Relaxed crystal structures

NbSeSCl2 (P-1), relaxed in vdW-DF3-opt2:
{"group": "P-1", "cell": {"a": 6.259, "b": 6.432, "c": 7.232, "alpha": 67.17, "beta": 67.1, "gamma": 60.91}, "sites": [["Nb", "2i", 0.1279, 0.2422, -0.0001], ["Se", "2i", 0.0778, 0.6011, 0.6594], ["S", "2i", 0.2566, 0.4621, 0.1277], ["Cl", "2i", 0.1721, 0.9801, 0.7784], ["Cl", "2i", 0.4147, 0.8528, 0.2224]]}

PdSeS (Pc), relaxed in vdW-DF3-opt2:
{"group": "Pc", "cell": {"a": 4.049, "b": 5.598, "c": 5.735, "beta": 110.05}, "sites": [["Pd", "2a", 0, 0.2575, 0], ["Se", "2a", 0.2021, 0.1455, 0.6578], ["S", "2a", 0.8246, 0.3594, 0.3371]]}

PdSeS (Pc), relaxed in r2SCAN+rVV10:
{"group": "Pc", "cell": {"a": 4.09, "b": 5.578, "c": 5.714, "beta": 108.72}, "sites": [["Pd", "2a", 0, 0.257, 0], ["Se", "2a", 0.1921, 0.1457, 0.653], ["S", "2a", 0.8323, 0.3594, 0.3416]]}

Ge2SeS (P21/m), relaxed in vdW-DF3-opt2:
{"group": "P2_1/m", "cell": {"a": 10.71, "b": 3.783, "c": 4.354, "beta": 90.6}, "sites": [["Ge", "2e", 0.1138, 0.25, 0.135], ["Ge", "2e", 0.3691, 0.75, 0.6067], ["S", "2e", 0.1439, 0.75, 0.4997], ["Se", "2e", 0.35, 0.25, 0.0072]]}

As2Se2S (Cm), relaxed in vdW-DF3-opt2:
{"group": "Cm", "cell": {"a": 6.501, "b": 10.93, "c": 4.055, "beta": 122.84}, "sites": [["As", "4b", 0.612, 0.1629, 0.336], ["S", "2a", 0.6332, 0, -0.0203], ["Se", "4b", 0.6519, 0.3374, -0.0113]]}

P2Se2S (Cm), relaxed in vdW-DF3-opt2:
{"group": "Cm", "cell": {"a": 6.122, "b": 10.464, "c": 4.449, "beta": 119.46}, "sites": [["P", "4b", 0.608, 0.1547, 0.313], ["S", "2a", 0.5949, 0, -0.0209], ["Se", "4b", 0.6693, 0.3256, 0.0319]]}

P2Se3 (Cm), relaxed in vdW-DF3-opt2:
{"group": "Cm", "cell": {"a": 6.202, "b": 10.795, "c": 4.299, "beta": 120.97}, "sites": [["P", "4b", 0.608, 0.1638, 0.313], ["Se", "2a", 0.6161, 0, -0.0389], ["Se", "4b", 0.6673, 0.3289, 0.0127]]}

P2Se2S (Cmc21), relaxed in vdW-DF3-opt2:
{"group": "Cmc2_1", "cell": {"a": 10.38, "b": 6.123, "c": 7.722}, "sites": [["P", "8b", 0.1608, 0.5007, 0.17], ["S", "4a", 0, 0.6355, 0.0237], ["Se", "8b", 0.3254, 0.6702, 0.0164]]}

B2Se2S (Cmcm), relaxed in vdW-DF3-opt2:
{"group": "Cmcm", "cell": {"a": 9.782, "b": 5.724, "c": 7.066}, "sites": [["B", "8g", 0.1598, 0.4997, 0.25], ["S", "4c", 0, 0.6631, 0.25], ["Se", "8g", 0.3395, 0.6555, 0.25]]}

P4Se5S (Cm), relaxed in vdW-DF3-opt2:
{"group": "Cm", "cell": {"a": 6.148, "b": 10.527, "c": 7.645, "beta": 90.87}, "sites": [["P", "4b", 0.5, 0.1628, 0.17], ["S", "2a", 0.6352, 0, 0.0316], ["Se", "4b", 0.6713, 0.3234, 0.0102], ["P", "4b", 0.4987, 0.1645, 0.6706], ["Se", "2a", 0.3464, 0, 0.5037], ["Se", "4b", 0.3271, 0.329, 0.5196]]}

As2SeS2 (Cmc21), relaxed in vdW-DF3-opt2:
{"group": "Cmc2_1", "cell": {"a": 10.869, "b": 6.124, "c": 7.535}, "sites": [["As", "8b", 0.1702, 0.5005, 0.17], ["Se", "4a", 0, 0.6704, 0.0043], ["S", "8b", 0.325, 0.6777, 0.011]]}
